Relaxed structures from a DFT study of interstitial Cu at the As core of the 90° Shockley partial in GaAs (F-43m)

They can include metastable forms and reference structures, such as a clean host or a free molecule. Learned potentials proposed many of the starting structures, and made any amorphous part.

The defect in the dipole's cell (As288CuGa288, charge -3), relaxed in r2SCAN:
577
Lattice="19.6274 -19.6999 0.0151 21.968 19.6999 -0.0305 0 0 16.0337" pbc="T T T"
As 20.417 -16.843 0.013
Ga 22.704 -16.008 0.013
As 15.661 -13.557 0.013
As 22.609 -13.55 0.007
Ga 17.98 -12.733 0.011
As 10.968 -10.276 0.022
As 17.958 -10.27 0.008
Ga 20.276 -9.448 0.004
As 20.316 -6.989 0.004
Ga 22.632 -6.159 -0.002
Ga 8.602 -6.12 0.018
As 8.517 -3.662 0.02
As 22.748 -3.703 -0.001
Ga 3.833 -2.87 0.02
Ga 18.185 -2.882 -0.002
As 18.518 -0.435 -0.002
As 25.323 -0.414 -0.005
As 38.339 -0.444 0.033
Ga 1.16 0.403 0.029
As 35.414 2.812 0.006
As 21.123 2.861 -0.006
As 28.074 2.857 0.004
Ga 23.454 3.697 -0.002
Ga 37.732 3.681 -0.017
Ga 16.635 3.752 -0.005
As 30.555 6.115 0.027
As 16.707 6.186 -0.004
As 23.573 6.154 -0.005
Ga 32.909 6.924 0.009
Ga 19.002 6.99 -0.009
Ga 25.903 6.976 0.002
As 19.028 9.433 -0.008
As 25.945 9.436 -0.004
Ga 14.432 10.233 0.002
Ga 21.327 10.259 -0.009
Ga 28.271 10.26 0.005
As 14.414 12.666 0.025
As 21.297 12.707 -0.011
As 28.254 12.724 -0.007
Ga 16.705 13.479 0.013
Ga 23.596 13.537 -0.011
As 23.505 15.987 -0.014
Ga 18.872 16.786 0.007
As 36.256 -3.797 0.056
Ga 31.764 -3.028 0.055
As 31.871 -0.635 0.123
As 3.497 -0.418 0.088
Ga 7.925 0.4 0.057
Ga 30.474 3.633 0.061
Ga 36.071 0.423 0.232
Ga 13.883 0.622 0.271
Ga 11.644 0.615 1.306
Ga 12.182 -6.063 1.942
As 12.246 -3.577 1.852
As 10.962 2.937 1.895
Ga 8.7 7.027 1.941
As 16.975 -16.838 2.024
Ga 19.273 -16.003 2.022
As 19.161 -13.545 2.015
As 26.042 -13.501 1.986
Ga 14.456 -12.772 2.022
Ga 21.464 -12.724 2.011
As 14.459 -10.282 2.011
As 21.432 -10.267 2.007
As 28.308 -10.243 1.98
Ga 16.792 -9.45 2.016
Ga 30.621 -9.478 1.989
Ga 9.814 -9.4 2.028
Ga 23.733 -9.434 2.005
As 30.617 -7.055 1.985
As 16.835 -6.979 2.019
As 23.763 -6.983 2.002
As 9.833 -6.905 2.016
Ga 19.171 -6.164 2.012
Ga 26.07 -6.167 1.993
Ga 32.898 -6.212 2.046
As 5.048 -3.67 2.031
As 19.295 -3.704 2.019
As 26.158 -3.715 1.993
Ga 21.632 -2.869 2.006
Ga 28.464 -2.904 1.989
Ga 35.137 -2.855 2.036
Ga 14.685 -2.818 1.979
As 21.901 -0.417 2.018
As 28.715 -0.449 1.956
Ga 17.491 0.403 2.03
Ga 24.231 0.428 2
Ga 39.398 0.413 2.026
As 31.695 2.742 2.045
As 4.235 2.87 2.003
As 17.704 2.861 1.999
As 24.59 2.872 2.008
Ga 34.159 3.526 2.022
Ga 20.006 3.691 2.002
Ga 26.96 3.684 2.023
Ga 6.487 3.758 1.962
Ga 13.204 3.828 1.965
As 34.089 6.045 2.002
As 20.122 6.146 1.996
As 13.264 6.248 1.992
As 27.063 6.151 2.01
Ga 29.416 6.949 2.038
Ga 15.57 6.995 1.997
Ga 22.431 6.981 1.999
As 15.583 9.428 2.001
As 22.476 9.437 1.997
As 29.455 9.436 2.012
Ga 17.88 10.235 2.002
Ga 24.789 10.271 1.999
As 17.857 12.671 2.007
As 24.774 12.729 1.996
Ga 20.139 13.518 1.997
Ga 27.089 13.57 2
As 20.049 15.963 1.998
Ga 22.323 16.804 1.992
As 22.066 19.263 2.011
As 32.878 -3.782 2.09
Ga 7.363 -2.79 2.067
As 34.617 -0.476 2.089
As 15.204 -0.406 2.058
Ga 4.681 0.424 2.074
As 7.063 -0.334 2.206
Ga 31.075 0.324 2.208
As 11.756 -0.364 3.631
Ga 11.198 -2.755 3.913
Ga 27.648 0.38 3.946
Ga 35.977 0.377 3.881
Ga 9.851 3.813 3.925
As 9.843 6.245 3.938
As 20.438 -16.831 4.032
Ga 22.725 -15.999 4.028
As 15.681 -13.548 4.022
As 22.614 -13.546 4.017
Ga 17.996 -12.726 4.02
Ga 24.904 -12.718 4.007
As 10.977 -10.273 4.025
As 17.97 -10.265 4.016
As 24.865 -10.271 4.005
Ga 27.161 -9.464 3.991
Ga 13.301 -9.404 4.006
Ga 20.286 -9.446 4.013
As 20.326 -6.988 4.011
As 27.164 -7.033 3.996
As 13.324 -6.911 3.984
Ga 29.474 -6.304 3.988
Ga 22.639 -6.156 4.007
Ga 15.679 -6.121 4.023
Ga 8.682 -6.004 4.026
As 29.476 -3.895 3.972
As 36.269 -3.759 4.009
As 15.774 -3.652 4.033
As 22.756 -3.702 4.006
As 8.715 -3.497 4.032
Ga 3.813 -2.877 4.026
Ga 18.154 -2.859 4.023
Ga 25.072 -2.874 3.998
As 3.496 -0.421 4.034
As 25.329 -0.423 4
As 38.3 -0.434 4.012
Ga 1.182 0.417 4.031
Ga 14.05 0.395 4.045
Ga 20.824 0.414 4.048
As 28.134 2.819 4.016
As 35.452 2.821 4.013
As 14.273 2.872 3.954
As 21.127 2.864 4.009
As 7.569 3.003 3.994
Ga 16.569 3.682 3.995
Ga 23.455 3.704 4.006
Ga 37.757 3.691 3.997
As 16.675 6.135 3.997
As 30.59 6.072 4.043
As 23.581 6.164 4.002
Ga 32.934 6.927 4.004
Ga 12.134 7.035 3.995
Ga 18.977 6.955 3.999
Ga 25.91 6.997 4.003
As 19.018 9.402 3.999
As 12.132 9.46 3.996
As 25.967 9.463 4
Ga 14.441 10.228 4.003
Ga 21.315 10.245 4
Ga 28.299 10.308 4.003
As 14.428 12.657 4.011
As 21.293 12.696 4
As 28.315 12.789 3.997
Ga 16.707 13.501 4.001
Ga 23.59 13.529 3.999
As 23.492 15.98 3.999
Ga 18.898 16.805 3.998
Ga 31.712 -3.033 4.112
As 18.486 -0.414 4.088
Ga 30.583 3.564 4.065
Ga 8.094 0.618 4.289
As 31.234 -0.632 4.563
Ga 10.324 0.61 5.329
As 28.938 -0.591 5.775
As 34.94 -0.448 5.903
As 10.938 2.937 5.907
As 16.967 -16.836 6.045
Ga 19.271 -16.007 6.042
As 19.16 -13.547 6.031
As 26.041 -13.496 6.027
Ga 14.503 -12.72 6.025
Ga 21.464 -12.726 6.026
As 21.432 -10.268 6.02
As 14.482 -10.247 6.01
As 28.311 -10.245 5.996
Ga 30.615 -9.457 6.017
Ga 9.815 -9.396 6.024
Ga 16.812 -9.436 6.02
Ga 23.733 -9.437 6.009
As 16.854 -6.974 6.013
As 23.764 -6.987 6.011
As 30.617 -7.03 6.016
As 9.831 -6.904 6.028
Ga 32.923 -6.266 6.037
Ga 19.187 -6.16 6.016
Ga 26.073 -6.182 6.004
Ga 12.178 -6.062 6.009
As 5.027 -3.699 6.019
As 19.315 -3.704 6.013
As 26.154 -3.737 6.003
As 12.232 -3.573 6.006
Ga 28.462 -2.985 5.963
Ga 21.653 -2.869 6.015
Ga 35.131 -2.918 5.996
Ga 7.328 -2.813 6.017
As 21.967 -0.422 6.026
Ga 24.29 0.43 6.015
Ga 39.362 0.412 6.025
As 4.231 2.879 6.025
As 17.675 2.86 6.009
As 24.602 2.879 6.005
Ga 13.226 3.727 5.968
Ga 19.992 3.681 6.005
Ga 26.965 3.694 5.984
Ga 34.256 3.667 6.026
Ga 6.492 3.763 6.025
As 20.114 6.137 6.003
As 34.149 6.139 6.009
As 13.252 6.177 5.986
As 27.065 6.159 6.002
Ga 8.705 7.017 5.961
Ga 15.552 6.968 5.998
Ga 22.424 6.975 6.001
Ga 29.414 6.968 6.01
As 15.578 9.407 6.002
As 22.472 9.429 6.001
As 29.453 9.449 6.005
Ga 17.876 10.224 5.997
Ga 24.785 10.26 6
As 17.858 12.664 5.99
As 24.768 12.714 5.999
Ga 20.14 13.521 6.002
Ga 27.079 13.55 5.994
As 20.052 15.972 6.001
Ga 22.327 16.817 6.006
As 22.073 19.28 6.019
As 32.904 -3.841 6.063
Ga 14.637 -2.788 6.06
As 6.787 -0.401 6.094
Ga 4.515 0.418 6.065
Ga 17.297 0.415 6.08
As 31.919 2.799 6.08
As 14.91 -0.335 6.202
Ga 32.659 0.407 6.246
As 10.215 -0.387 7.634
Ga 10.824 -2.777 7.915
Ga 27.904 0.413 7.905
Ga 35.98 0.393 7.92
Ga 9.867 3.783 7.928
Ga 22.712 -15.999 8.043
As 15.67 -13.551 8.038
As 22.617 -13.54 8.033
Ga 17.988 -12.728 8.038
Ga 24.898 -12.674 8.02
As 10.974 -10.253 8.032
As 17.966 -10.263 8.03
As 24.877 -10.23 8.017
Ga 13.312 -9.432 8.019
Ga 20.285 -9.442 8.026
Ga 27.181 -9.422 8
As 13.355 -6.955 7.994
As 20.328 -6.981 8.025
As 27.209 -6.978 8.01
Ga 15.702 -6.151 8.021
Ga 22.648 -6.151 8.02
Ga 29.517 -6.184 8.02
Ga 8.603 -6.118 8.035
As 36.274 -3.8 7.977
As 8.518 -3.661 8.039
As 15.829 -3.693 8.015
As 22.777 -3.693 8.02
As 29.572 -3.736 8.008
Ga 3.842 -2.869 8.038
Ga 18.187 -2.876 8.02
Ga 25.106 -2.857 8.01
As 18.517 -0.43 8.018
As 25.496 -0.415 7.952
As 38.284 -0.443 8.023
Ga 20.837 0.415 8.006
As 35.429 2.826 8.046
As 7.628 2.883 8.004
As 21.122 2.865 8.009
As 28.164 2.862 7.96
As 14.35 3.004 8.005
Ga 30.573 3.626 8.014
Ga 23.453 3.704 8.001
Ga 37.751 3.682 8.036
Ga 16.63 3.756 8.012
As 30.586 6.114 8.002
As 9.837 6.218 7.961
As 16.703 6.189 8.009
As 23.571 6.16 8.007
Ga 12.133 7.003 7.989
Ga 19 6.987 8.006
Ga 25.901 6.98 8.003
Ga 32.927 6.956 8.001
As 12.131 9.434 7.999
As 19.031 9.426 8.002
As 25.945 9.44 8.007
Ga 14.44 10.205 8.01
Ga 21.328 10.258 8.005
Ga 28.271 10.266 8.009
As 14.429 12.632 8.023
As 21.304 12.705 8.004
As 28.254 12.728 8.006
Ga 16.714 13.465 7.989
Ga 23.602 13.537 8.004
As 23.516 15.986 8.003
Ga 18.892 16.794 8.004
As 20.427 -16.836 8.054
Ga 31.896 -3.034 8.12
As 3.523 -0.416 8.109
Ga 1.196 0.412 8.069
Ga 7.929 0.401 8.078
Ga 13.879 0.623 8.291
As 32.46 -0.651 8.484
Ga 11.642 0.615 9.326
As 34.673 -0.651 9.693
As 12.245 -3.575 9.872
As 10.962 2.936 9.914
As 19.148 -13.561 10.042
As 26.044 -13.497 10.008
Ga 14.448 -12.783 10.044
Ga 21.454 -12.728 10.036
As 14.458 -10.29 10.033
As 21.434 -10.269 10.028
As 28.305 -10.239 10.003
Ga 16.788 -9.456 10.037
Ga 30.611 -9.471 10.017
Ga 9.815 -9.399 10.044
Ga 23.738 -9.427 10.026
As 16.837 -6.983 10.039
As 23.781 -6.974 10.023
As 30.609 -7.042 10.025
As 9.833 -6.904 10.035
Ga 19.173 -6.164 10.03
Ga 12.181 -6.06 9.963
Ga 26.091 -6.149 10.016
As 19.304 -3.702 10.034
As 26.203 -3.695 10.016
Ga 35.157 -3.057 10.002
Ga 21.644 -2.864 10.018
Ga 28.521 -2.889 10.025
Ga 14.683 -2.816 9.998
As 21.953 -0.415 10.004
As 28.813 -0.436 9.987
Ga 17.487 0.408 10.046
Ga 24.312 0.422 9.958
As 4.24 2.869 10.028
As 17.703 2.867 10.015
As 24.607 2.873 9.992
Ga 34.073 3.578 10.023
Ga 20.006 3.697 10.017
Ga 26.975 3.679 9.983
Ga 6.489 3.76 9.984
Ga 13.203 3.826 9.983
As 27.07 6.149 9.997
As 34.07 6.077 10.002
As 13.265 6.244 10.011
As 20.12 6.151 10.014
Ga 8.699 7.029 9.963
Ga 15.571 6.989 10.015
Ga 22.43 6.984 10.014
Ga 29.418 6.961 10.011
As 15.585 9.419 10.019
As 22.474 9.439 10.014
As 29.454 9.444 10.01
Ga 17.882 10.229 10.006
Ga 24.789 10.269 10.013
As 17.859 12.662 9.997
As 24.773 12.727 10.015
Ga 20.138 13.518 10.004
Ga 27.089 13.567 10.018
As 20.046 15.957 10.005
Ga 22.318 16.802 9.999
As 22.043 19.253 9.997
As 16.952 -16.896 10.052
Ga 19.243 -16.02 10.06
Ga 32.921 -6.332 10.069
As 32.916 -3.926 10.114
As 5.047 -3.673 10.053
Ga 7.362 -2.793 10.087
As 15.202 -0.404 10.076
Ga 39.339 0.336 10.085
Ga 4.686 0.423 10.103
As 31.636 2.809 10.064
As 7.067 -0.336 10.228
Ga 31.111 0.389 10.21
As 11.754 -0.364 11.65
Ga 11.195 -2.755 11.932
As 38.054 -0.46 11.942
Ga 9.853 3.811 11.943
As 20.433 -16.847 12.049
Ga 22.719 -16.001 12.047
As 15.598 -13.681 12.039
As 22.617 -13.544 12.035
Ga 17.928 -12.798 12.04
Ga 24.908 -12.704 12.026
As 10.971 -10.278 12.045
As 17.939 -10.318 12.033
As 24.882 -10.25 12.024
Ga 20.261 -9.473 12.03
Ga 13.295 -9.413 12.027
Ga 27.18 -9.421 12.013
As 20.317 -7.008 12.026
As 27.208 -6.975 12.02
As 13.322 -6.918 12.002
Ga 22.633 -6.161 12.021
Ga 29.517 -6.179 12.03
Ga 15.675 -6.125 12.039
Ga 8.679 -6.009 12.046
As 36.312 -3.809 12.012
As 15.774 -3.656 12.048
As 22.763 -3.705 12.016
As 29.591 -3.731 12.036
Ga 3.8 -2.882 12.044
Ga 18.155 -2.86 12.033
Ga 25.083 -2.866 12.012
As 3.474 -0.427 12.046
As 25.348 -0.414 11.987
Ga 34.465 0.282 12.025
Ga 1.146 0.391 12.037
Ga 20.845 0.413 12.036
Ga 27.663 0.432 11.966
As 35.178 2.696 12.018
As 14.276 2.871 11.971
As 21.137 2.864 12.015
As 28.083 2.868 12.014
As 7.573 3 12.011
Ga 37.625 3.501 12.014
Ga 16.572 3.685 12.014
Ga 23.469 3.698 12.007
As 16.676 6.139 12.019
As 30.554 6.134 12.037
As 9.843 6.242 11.955
As 23.587 6.159 12.011
Ga 32.915 6.92 12.027
Ga 12.133 7.03 12.012
Ga 18.977 6.963 12.019
Ga 25.919 6.986 12.008
As 19.012 9.413 12.019
As 12.132 9.454 12.012
As 25.968 9.455 12.012
Ga 14.446 10.203 12.033
Ga 21.311 10.25 12.018
Ga 28.299 10.299 12.016
As 21.281 12.7 12.018
As 28.313 12.782 12.014
Ga 16.717 13.473 11.997
Ga 23.581 13.528 12.016
As 23.478 15.976 12.015
Ga 18.926 16.866 12
As 8.712 -3.501 12.052
Ga 31.897 -2.938 12.101
As 18.501 -0.414 12.09
Ga 14.05 0.395 12.063
Ga 30.478 3.663 12.069
As 14.442 12.62 12.053
As 32.117 -0.484 12.209
Ga 8.091 0.615 12.312
Ga 10.322 0.609 13.349
As 35.648 -0.613 13.926
Ga 39.252 0.317 13.908
As 10.941 2.935 13.924
As 16.921 -16.906 14.045
Ga 19.223 -16.039 14.037
As 19.137 -13.574 14.041
As 26.042 -13.496 14.041
Ga 14.436 -12.801 14.034
Ga 21.445 -12.739 14.036
As 14.452 -10.305 14.022
As 21.424 -10.278 14.034
As 28.313 -10.242 14.011
Ga 16.784 -9.471 14.031
Ga 9.813 -9.406 14.048
Ga 23.727 -9.435 14.022
Ga 30.615 -9.447 14.025
As 16.84 -7 14.025
As 23.763 -6.982 14.025
As 30.624 -7.02 14.031
As 9.83 -6.911 14.047
Ga 19.173 -6.175 14.027
Ga 26.071 -6.155 14.018
Ga 12.176 -6.066 14.025
As 5.02 -3.704 14.036
As 19.306 -3.716 14.022
As 26.168 -3.704 14.019
As 12.232 -3.575 14.022
Ga 35.218 -2.97 14.044
Ga 21.643 -2.877 14.02
Ga 28.477 -2.885 14.024
Ga 7.321 -2.815 14.034
As 21.953 -0.428 14.026
As 28.679 -0.431 13.982
Ga 24.269 0.429 14.008
As 4.233 2.874 14.037
As 17.683 2.86 14.024
As 24.588 2.876 14.022
Ga 34.051 3.522 14.049
Ga 13.229 3.725 13.984
Ga 20.002 3.681 14.018
Ga 26.941 3.701 14.026
Ga 6.493 3.762 14.038
As 34.062 6.041 14.042
As 20.118 6.139 14.02
As 13.255 6.174 14.001
As 27.057 6.164 14.025
Ga 8.706 7.02 13.974
Ga 15.554 6.969 14.024
Ga 22.431 6.97 14.017
Ga 29.404 6.973 14.046
As 15.578 9.406 14.038
As 22.471 9.427 14.018
As 29.448 9.451 14.03
Ga 17.872 10.238 14.024
Ga 24.786 10.253 14.018
As 17.842 12.678 14.025
As 24.762 12.709 14.016
Ga 20.126 13.529 14.025
Ga 27.075 13.543 14.013
As 20.028 15.971 14.022
Ga 22.304 16.813 14.023
As 22.016 19.267 14.021
Ga 32.927 -6.237 14.054
As 32.942 -3.818 14.1
Ga 14.639 -2.788 14.074
As 6.775 -0.403 14.111
Ga 4.497 0.411 14.078
Ga 17.31 0.414 14.088
As 31.6 2.781 14.09
As 14.919 -0.336 14.215
Ga 30.994 0.36 14.166
Cu 34.064 -0.595 15.65
As 10.214 -0.388 15.652
Ga 10.824 -2.778 15.929
Ga 9.868 3.783 15.942
Ga 24.889 -12.686 16.031
As 24.861 -10.247 16.029
Ga 13.303 -9.448 16.029
Ga 27.162 -9.446 16.013
As 13.352 -6.967 16.006
As 27.169 -7.012 16.02
Ga 15.698 -6.159 16.032
Ga 29.468 -6.237 16.028
As 29.493 -3.816 16.025
As 15.827 -3.699 16.028
Ga 25.066 -2.865 16.023
Ga 20.837 0.411 16.019
Ga 27.645 0.419 15.998
As 7.628 2.883 16.017
As 14.353 3.004 16.022
As 9.838 6.218 15.974
Ga 12.135 7.002 15.999
As 12.133 9.433 16.003
